Relaxed structures from a DFT study of Ti on Zn's site in ZnO (P63mc)

They can include metastable forms and reference structures, such as a clean host or a free molecule. Learned potentials proposed many of the starting structures, and made any amorphous part.

A periodic cell (O70TiZn69, charge +2), relaxed in HSE06:
140
Lattice="0 11.2562 -5.221 8.1234 -8.4421 -5.221 -8.1234 -8.4421 -5.221" pbc="T T T"
O -0.001 -9.381 -13.678
O -0.001 -3.617 -13.639
Zn -0.001 -7.511 -13.062
Ti -0.001 -1.876 -13.073
Zn -1.693 -4.734 -13.046
Zn 1.69 -4.733 -13.046
Zn -3.323 -1.912 -13.042
Zn 3.32 -1.912 -13.042
O -0.001 -1.876 -11.244
O -1.628 -10.314 -11.059
O 1.626 -10.314 -11.059
O -3.251 -7.496 -11.078
O -0.001 -7.492 -11.078
O 3.249 -7.496 -11.077
O -1.622 -4.676 -11.086
O 1.62 -4.676 -11.086
O -3.236 -1.879 -11.082
O 3.234 -1.879 -11.082
O -4.863 0.933 -11.069
O -1.614 0.929 -11.084
O 1.612 0.929 -11.084
O 4.861 0.933 -11.069
O -0.001 -13.131 -11.036
Zn -0.001 -15.03 -10.545
Zn -1.646 -12.183 -10.544
Zn 1.643 -12.183 -10.544
Zn -0.001 -9.362 -10.465
Zn -6.497 1.857 -10.459
Zn 6.494 1.857 -10.46
Zn -1.631 -6.572 -10.449
Zn 1.629 -6.572 -10.448
Zn -3.261 -3.758 -10.431
Zn -0.001 -3.823 -10.417
Zn 3.259 -3.759 -10.431
Zn -4.884 -0.939 -10.442
Zn -1.687 -0.9 -10.414
Zn 1.685 -0.9 -10.413
Zn 4.882 -0.939 -10.442
Zn -3.251 1.882 -10.441
Zn -0.001 1.891 -10.426
Zn 3.249 1.882 -10.442
O -3.246 -9.393 -8.469
O -0.001 -9.386 -8.473
O 3.244 -9.393 -8.468
O -4.871 -6.568 -8.455
O -1.624 -6.562 -8.469
O 1.622 -6.562 -8.469
O 4.869 -6.568 -8.455
O -3.243 -3.749 -8.457
O -0.001 -3.738 -8.476
O 3.241 -3.749 -8.457
O -4.867 -0.938 -8.46
O -1.612 -0.941 -8.473
O 1.61 -0.94 -8.473
O 4.865 -0.938 -8.461
O -6.506 1.884 -8.468
O -3.245 1.873 -8.462
O -0.001 1.878 -8.455
O 3.243 1.873 -8.462
O 6.504 1.884 -8.468
O -4.877 4.692 -8.467
O -1.625 4.693 -8.46
O 1.622 4.693 -8.46
O 4.874 4.692 -8.468
O -1.508 -12.263 -8.417
O 1.506 -12.263 -8.418
O -6.495 -3.752 -8.437
O 6.492 -3.752 -8.437
Zn -4.881 -10.315 -7.831
Zn 4.879 -10.314 -7.831
Zn -1.63 -10.24 -7.822
Zn 1.628 -10.24 -7.822
Zn -3.247 -7.501 -7.842
Zn -0.001 -7.487 -7.839
Zn 3.245 -7.501 -7.843
Zn -4.863 -4.694 -7.84
Zn -1.625 -4.691 -7.828
Zn 1.623 -4.691 -7.828
Zn 4.861 -4.694 -7.84
Zn -6.495 -1.867 -7.844
Zn -3.246 -1.876 -7.828
Zn -0.001 -1.875 -7.807
Zn 3.244 -1.876 -7.828
Zn 6.493 -1.867 -7.845
Zn -4.868 0.935 -7.841
Zn -1.62 0.943 -7.818
Zn 1.618 0.943 -7.819
Zn 4.866 0.935 -7.841
Zn -3.229 3.743 -7.832
Zn 3.227 3.743 -7.832
Zn -0.001 3.757 -7.82
Zn -1.618 6.565 -7.833
Zn 1.616 6.565 -7.833
O -3.24 -7.51 -5.858
O -0.001 -7.511 -5.859
O 3.237 -7.51 -5.858
O -1.621 -4.692 -5.851
O 1.618 -4.692 -5.851
O -6.496 -7.506 -5.833
O 6.493 -7.506 -5.833
O -4.87 -4.69 -5.835
O 4.867 -4.69 -5.835
O -3.244 -1.873 -5.85
O -0.001 -1.877 -5.84
O 3.242 -1.873 -5.85
O -1.624 0.938 -5.84
O 1.622 0.938 -5.841
O -3.253 3.755 -5.848
O -0.001 3.751 -5.832
O 3.251 3.755 -5.849
O -1.631 6.562 -5.847
O 1.629 6.562 -5.847
O -0.001 9.374 -5.846
Zn -4.855 -6.575 -5.24
Zn -1.618 -6.566 -5.223
Zn 1.616 -6.566 -5.223
Zn 4.853 -6.575 -5.24
Zn -0.001 -3.753 -5.216
Zn -3.232 -3.745 -5.232
Zn 3.229 -3.745 -5.232
Zn -4.86 -0.926 -5.238
Zn -1.622 -0.935 -5.214
Zn 1.619 -0.935 -5.214
Zn 4.857 -0.926 -5.238
Zn -3.247 1.877 -5.224
Zn -0.001 1.875 -5.21
Zn 3.245 1.878 -5.224
Zn -1.626 4.688 -5.215
Zn 1.624 4.688 -5.215
Zn -0.001 7.496 -5.228
O -0.001 -3.751 -3.234
O -3.262 -3.749 -3.242
O 3.259 -3.749 -3.242
O -1.628 -0.939 -3.229
O 1.626 -0.939 -3.229
O -0.001 1.875 -3.212
Zn -0.001 -1.877 -2.612
Zn -1.635 0.933 -2.619
Zn 1.632 0.933 -2.619
Zn -0.001 3.754 -2.633

A periodic cell (O70TiZn69, charge +2), relaxed in DD-r2SCAN (23.1% exact exchange):
140
Lattice="0 11.1744 -5.1763 8.0644 -8.3808 -5.1763 -8.0644 -8.3808 -5.1763" pbc="T T T"
O -0.001 -9.316 -13.562
O -0.001 -3.601 -13.527
Zn -0.001 -7.458 -12.955
Ti 0 -1.863 -12.971
Zn -1.676 -4.701 -12.942
Zn 1.675 -4.701 -12.942
Zn -3.297 -1.895 -12.936
Zn 3.296 -1.894 -12.936
O 0 -1.862 -11.146
O -1.617 -10.236 -10.965
O 1.616 -10.236 -10.965
O -3.227 -7.439 -10.985
O -0.001 -7.435 -10.986
O 3.226 -7.439 -10.985
O -1.608 -4.639 -10.995
O 1.607 -4.639 -10.995
O -3.208 -1.865 -10.99
O 3.207 -1.865 -10.989
O -4.824 0.924 -10.975
O -1.6 0.919 -10.993
O 1.599 0.919 -10.993
O 4.823 0.924 -10.975
O 0 -13.035 -10.93
Zn -0.001 -14.926 -10.455
Zn -1.638 -12.091 -10.455
Zn 1.637 -12.091 -10.455
Zn -0.001 -9.291 -10.381
Zn -1.618 -6.52 -10.365
Zn 1.617 -6.52 -10.364
Zn -4.844 -0.935 -10.356
Zn 4.843 -0.935 -10.356
Zn -6.447 1.841 -10.375
Zn 6.446 1.841 -10.375
Zn -3.223 1.866 -10.355
Zn 3.222 1.866 -10.356
Zn 0 -3.789 -10.329
Zn -3.235 -3.73 -10.346
Zn 3.234 -3.731 -10.346
Zn -1.669 -0.896 -10.325
Zn 1.668 -0.896 -10.324
Zn -0.001 1.876 -10.34
O -1.505 -12.169 -8.351
O 1.505 -12.169 -8.351
O -3.224 -9.324 -8.399
O -0.001 -9.32 -8.403
O 3.223 -9.324 -8.399
O -4.834 -6.519 -8.383
O -1.611 -6.514 -8.4
O 1.61 -6.514 -8.4
O 4.833 -6.519 -8.383
O -6.446 -3.725 -8.361
O -3.217 -3.721 -8.386
O 0 -3.709 -8.403
O 3.216 -3.721 -8.386
O 6.446 -3.726 -8.36
O -4.829 -0.932 -8.389
O -1.598 -0.933 -8.399
O 1.597 -0.933 -8.398
O 4.828 -0.932 -8.389
O -6.458 1.867 -8.398
O -3.219 1.86 -8.391
O -0.001 1.865 -8.383
O 3.218 1.86 -8.391
O 6.457 1.867 -8.398
O -4.841 4.658 -8.396
O -1.612 4.658 -8.388
O 1.611 4.658 -8.388
O 4.84 4.658 -8.396
Zn -4.845 -10.239 -7.767
Zn -1.62 -10.168 -7.762
Zn 1.619 -10.168 -7.762
Zn 4.844 -10.239 -7.767
Zn -3.221 -7.446 -7.779
Zn -0.001 -7.435 -7.777
Zn 3.22 -7.446 -7.779
Zn -4.824 -4.66 -7.774
Zn -1.611 -4.658 -7.763
Zn 1.61 -4.658 -7.763
Zn 4.823 -4.66 -7.774
Zn -6.446 -1.852 -7.78
Zn -3.22 -1.862 -7.763
Zn 3.219 -1.862 -7.763
Zn 6.445 -1.852 -7.78
Zn -4.831 0.929 -7.778
Zn -1.607 0.937 -7.752
Zn 1.606 0.937 -7.752
Zn 4.83 0.929 -7.778
Zn -3.207 3.717 -7.768
Zn -0.001 3.729 -7.753
Zn 3.205 3.717 -7.768
Zn -1.606 6.517 -7.767
Zn 1.605 6.517 -7.766
Zn 0 -1.862 -7.737
O -6.445 -7.453 -5.782
O -3.213 -7.457 -5.809
O -0.001 -7.458 -5.812
O 3.211 -7.457 -5.809
O 6.444 -7.453 -5.782
O -4.83 -4.656 -5.784
O -1.607 -4.659 -5.801
O 1.606 -4.659 -5.801
O 4.83 -4.657 -5.784
O -3.219 -1.858 -5.8
O 0 -1.863 -5.786
O 3.218 -1.858 -5.8
O -1.61 0.932 -5.788
O 1.609 0.932 -5.788
O -3.229 3.729 -5.799
O 0 3.724 -5.78
O 3.228 3.729 -5.799
O -1.62 6.513 -5.795
O 1.619 6.513 -5.795
O -0.001 9.305 -5.796
Zn -4.816 -6.529 -5.199
Zn -1.604 -6.519 -5.18
Zn 1.603 -6.519 -5.18
Zn 4.815 -6.529 -5.199
Zn -3.205 -3.717 -5.19
Zn -0.001 -3.726 -5.171
Zn 3.204 -3.717 -5.19
Zn -4.822 -0.916 -5.198
Zn -1.609 -0.927 -5.169
Zn 1.608 -0.927 -5.169
Zn 4.821 -0.916 -5.198
Zn -3.222 1.865 -5.181
Zn 0 1.863 -5.162
Zn 3.222 1.865 -5.181
Zn -1.613 4.653 -5.168
Zn 1.613 4.653 -5.168
Zn -0.001 7.439 -5.186
O -3.235 -3.72 -3.215
O -0.001 -3.724 -3.205
O 3.234 -3.72 -3.215
O -1.615 -0.931 -3.2
O 1.614 -0.931 -3.2
O 0 1.863 -3.179
Zn 0 -1.864 -2.592
Zn -1.623 0.928 -2.597
Zn 1.622 0.928 -2.597
Zn 0 3.728 -2.603

A periodic cell (O70TiZn69, charge +2), relaxed in r2SCAN:
140
Lattice="0 11.2083 -5.2113 8.0889 -8.4062 -5.2113 -8.0889 -8.4062 -5.2113" pbc="T T T"
O -0.001 -9.344 -13.657
O -0.001 -3.619 -13.624
Ti 0 -1.869 -13.055
Zn -0.001 -7.482 -13.039
Zn -1.681 -4.715 -13.026
Zn 1.679 -4.715 -13.026
Zn -3.307 -1.899 -13.021
Zn 3.306 -1.899 -13.021
O 0 -1.867 -11.214
O -3.237 -7.46 -11.063
O -0.001 -7.457 -11.064
O 3.236 -7.461 -11.062
O -1.613 -4.652 -11.072
O 1.612 -4.653 -11.071
O -3.218 -1.871 -11.066
O 3.217 -1.871 -11.066
O -4.839 0.927 -11.053
O -1.605 0.922 -11.069
O 1.603 0.922 -11.07
O 4.838 0.926 -11.053
O 0 -13.075 -11.008
O -1.622 -10.266 -11.043
O 1.621 -10.266 -11.043
Zn -0.001 -14.972 -10.519
Zn -1.644 -12.128 -10.519
Zn 1.643 -12.128 -10.518
Zn -0.001 -9.319 -10.447
Zn -1.623 -6.539 -10.432
Zn 1.622 -6.539 -10.431
Zn 0 -3.799 -10.395
Zn -3.246 -3.742 -10.413
Zn 3.245 -3.742 -10.413
Zn -4.858 -0.938 -10.423
Zn -1.672 -0.9 -10.391
Zn 1.671 -0.9 -10.39
Zn 4.857 -0.938 -10.423
Zn -6.467 1.846 -10.442
Zn 6.465 1.845 -10.442
Zn -3.233 1.871 -10.423
Zn -0.001 1.882 -10.407
Zn 3.231 1.871 -10.423
O -3.234 -9.352 -8.46
O 3.233 -9.352 -8.46
O -0.001 -9.349 -8.463
O -1.616 -6.534 -8.46
O 1.614 -6.534 -8.46
O 0 -3.72 -8.461
O -1.603 -0.935 -8.457
O 1.602 -0.935 -8.456
O -6.478 1.873 -8.458
O -3.23 1.866 -8.451
O 3.228 1.866 -8.451
O 6.477 1.872 -8.459
O -4.856 4.672 -8.457
O 4.855 4.672 -8.457
O -1.516 -12.202 -8.412
O 1.516 -12.202 -8.413
O -4.849 -6.539 -8.443
O 4.848 -6.539 -8.443
O -6.466 -3.737 -8.422
O -3.227 -3.733 -8.446
O 3.226 -3.733 -8.446
O 6.465 -3.737 -8.422
O -4.844 -0.934 -8.449
O 4.843 -0.934 -8.449
O -0.001 1.871 -8.443
O -1.617 4.673 -8.448
O 1.616 4.673 -8.448
Zn -4.861 -10.269 -7.816
Zn 4.86 -10.269 -7.816
Zn -1.626 -10.2 -7.812
Zn 1.625 -10.2 -7.812
Zn -3.231 -7.469 -7.829
Zn -0.001 -7.459 -7.827
Zn 3.23 -7.469 -7.829
Zn -4.839 -4.674 -7.823
Zn -1.616 -4.673 -7.813
Zn 1.615 -4.673 -7.813
Zn 4.838 -4.674 -7.823
Zn -6.466 -1.858 -7.829
Zn -3.23 -1.867 -7.814
Zn 0 -1.867 -7.787
Zn 3.229 -1.867 -7.813
Zn 6.465 -1.858 -7.829
Zn -4.846 0.932 -7.828
Zn -1.613 0.941 -7.802
Zn 1.611 0.941 -7.802
Zn 4.845 0.932 -7.828
Zn -3.217 3.729 -7.817
Zn -0.001 3.741 -7.804
Zn 3.216 3.729 -7.818
Zn -1.611 6.537 -7.816
Zn 1.61 6.537 -7.816
O -3.222 -7.481 -5.852
O -0.001 -7.481 -5.855
O 3.221 -7.481 -5.852
O -6.464 -7.477 -5.824
O 6.463 -7.477 -5.825
O -4.844 -4.671 -5.827
O -1.611 -4.674 -5.844
O 1.611 -4.674 -5.844
O 4.843 -4.672 -5.827
O -3.228 -1.864 -5.843
O 0 -1.869 -5.828
O 3.227 -1.863 -5.843
O -1.615 0.935 -5.831
O 1.614 0.936 -5.831
O -3.238 3.74 -5.841
O 0 3.736 -5.824
O 3.238 3.741 -5.842
O -1.625 6.532 -5.838
O 1.624 6.532 -5.838
O -0.001 9.332 -5.839
Zn -4.83 -6.55 -5.23
Zn -1.609 -6.539 -5.213
Zn 1.608 -6.539 -5.213
Zn 4.829 -6.55 -5.231
Zn -3.214 -3.728 -5.223
Zn -0.001 -3.738 -5.204
Zn 3.213 -3.728 -5.223
Zn -4.837 -0.919 -5.231
Zn -1.614 -0.93 -5.202
Zn 1.613 -0.929 -5.202
Zn 4.835 -0.918 -5.231
Zn -3.232 1.871 -5.213
Zn -0.001 1.869 -5.195
Zn 3.231 1.872 -5.213
Zn -1.618 4.667 -5.2
Zn 1.617 4.667 -5.2
Zn -0.001 7.461 -5.218
O -3.244 -3.731 -3.241
O 0 -3.736 -3.23
O 3.243 -3.731 -3.241
O -1.619 -0.933 -3.226
O 1.618 -0.933 -3.226
O 0 1.869 -3.205
Zn 0 -1.87 -2.607
Zn -1.628 0.931 -2.611
Zn 1.627 0.931 -2.611
Zn 0 3.74 -2.615
